Relaxed surfaces of GeCu2Sb2S6 (Cm)

Miller indices refer to the conventional cell with roughly a = 10.2 Å, b = 14.3 Å, c = 14.3 Å, beta = 90.5°. A slab's termination, or an adsorbate's site, needn't be the most stable one. Unless it was free, the lattice is the bulk crystal's, which may come from another functional.

A (001) slab (8 Cu, 4 Ge, 24 S and 8 Sb atoms), relaxed in r2SCAN+rVV10 with the first 21 atoms held:
44
Lattice="8.7996 0 0 -2.6817 8.381 0 0 0 26.9104" pbc="T T F"
S 3.709 2.092 10.609
S 0.862 4.17 10.609
Cu 7.372 4.265 10.675
Cu 1.816 8.321 10.675
S 6.729 0.168 11.113
Sb 1.229 1.684 11.106
S -1.891 6.46 11.113
Ge 4.417 3.059 12.46
Ge 1.568 5.139 12.46
S 6.657 3.047 12.573
S 3.805 5.213 12.605
S 0.873 7.269 12.573
S 3.646 1.949 14.267
S 0.746 4.066 14.267
Sb 7.137 4.813 14.268
Sb 2.409 8.264 14.268
S 6.833 3.038 16.02
S 3.844 5.266 15.972
S 0.811 7.434 16.02
Cu 4.51 3.087 16.068
Cu 1.566 5.236 16.068
S 6.604 6.351 7.112
S 4.036 8.226 7.112
Sb 4.627 0.602 7.784
Sb -0.837 4.59 7.784
S 0.838 1.147 8.834
S 6.363 3.21 8.942
S 1.119 7.039 8.942
Cu 7.269 1.05 8.982
Cu -1.215 7.243 8.982
Sb 4.867 6.668 9.79
Sb 1.252 1.715 17.53
S 6.616 0.008 17.592
S -2.008 6.303 17.592
S 3.721 2.131 17.97
S 0.895 4.193 17.97
Ge 7.432 4.162 17.957
Ge 1.699 8.346 17.957
Sb 4.344 5.951 18.225
Cu 7.455 1.381 19.128
Cu -0.957 7.521 19.128
S 6.453 3.316 19.642
S 1.192 7.156 19.642
S 0.765 1.048 19.783

A (110) slab (16 Cu, 8 Ge, 48 S and 16 Sb atoms), relaxed in r2SCAN+rVV10 with the first 46 atoms held:
88
Lattice="8.7996 0 0 -0.0053 14.2092 0 0 0 32.0241" pbc="T T F"
S 6.833 1.732 12.274
Cu 4.51 1.78 12.324
Ge 4.412 12.381 12.293
S 6.652 12.494 12.281
S 6.452 8.849 12.386
S 6.481 5.305 12.463
S 0.74 14.188 13.301
Ge 7.443 3.581 13.436
S 0.882 3.694 13.446
S 0.857 10.529 13.403
Sb 7.907 7.263 13.457
Cu 7.367 10.595 13.499
Sb 7.131 14.188 14.048
Ge 1.562 12.38 14.373
S 3.8 12.525 14.447
S 3.844 1.682 14.502
Cu 1.566 1.779 14.472
Sb 4.352 3.938 15.199
S 6.67 7.059 15.521
S 6.795 3.328 15.576
S 6.903 11.032 15.694
Sb 4.875 9.722 15.919
S 1.03 8.847 16.344
S 1.096 5.303 16.393
S 0.868 12.492 16.503
Cu 7.612 5.266 16.554
Cu 7.488 8.946 16.552
S 0.811 1.729 16.67
S 3.951 7.058 17.506
Sb 2.404 14.186 17.499
S 3.967 3.327 17.64
Ge 1.731 3.579 17.605
Cu 1.81 10.593 17.554
S 4.042 11.031 17.782
Sb 1.608 7.26 18.055
Cu 4.683 8.945 18.6
Cu 4.648 5.265 18.717
S 6.916 5.479 18.713
S 7.014 8.743 18.848
Sb 7.361 3.26 19.321
Sb 7.342 11.024 19.299
S 0.959 14.184 19.566
S 1.058 3.69 19.741
S 1.022 10.526 19.706
S 4.151 1.727 20.655
Ge 1.73 12.377 20.674
S 0.821 7.797 7.028
Sb 8.466 9.981 7.166
S 4.269 8.905 7.907
S 3.619 5.464 7.984
S 1.598 11.263 7.997
S 3.314 1.79 8.332
Cu 1.525 6.27 8.47
Cu 2.139 8.885 8.594
S 6.831 6.83 9.098
S 6.329 3.149 9.21
Ge 4.189 3.688 9.151
S 7.286 10.671 9.279
Sb 5.193 0.675 9.418
Cu 5.131 10.247 9.463
Sb 4.537 7.254 9.654
S 0.647 5.257 10.247
Cu 7.19 4.958 10.284
Cu 7.532 8.602 10.357
Sb 1.088 11.13 10.546
S 1.046 8.709 10.575
Sb 1.262 3.109 10.978
S 3.744 10.651 11.142
S 3.581 0.016 11.249
S 3.664 3.737 11.379
Cu 1.838 1.796 20.827
S 3.624 8.697 20.778
S 3.954 12.488 20.812
S 3.724 5.266 20.881
Sb 5.421 7.141 20.882
Cu 4.79 10.497 21.221
S 6.828 14.143 21.302
S 6.95 10.476 21.726
Ge 4.744 3.503 21.831
S 7.011 3.71 21.812
Cu 7.931 1.688 22.152
Ge 7.55 12.448 22.641
Sb 4.702 14.155 22.644
S 0.982 12.422 22.806
S 1.156 1.516 22.993
Sb 1.753 3.81 23.406
S 4.127 3.378 23.944
S 6.273 12.767 24.346
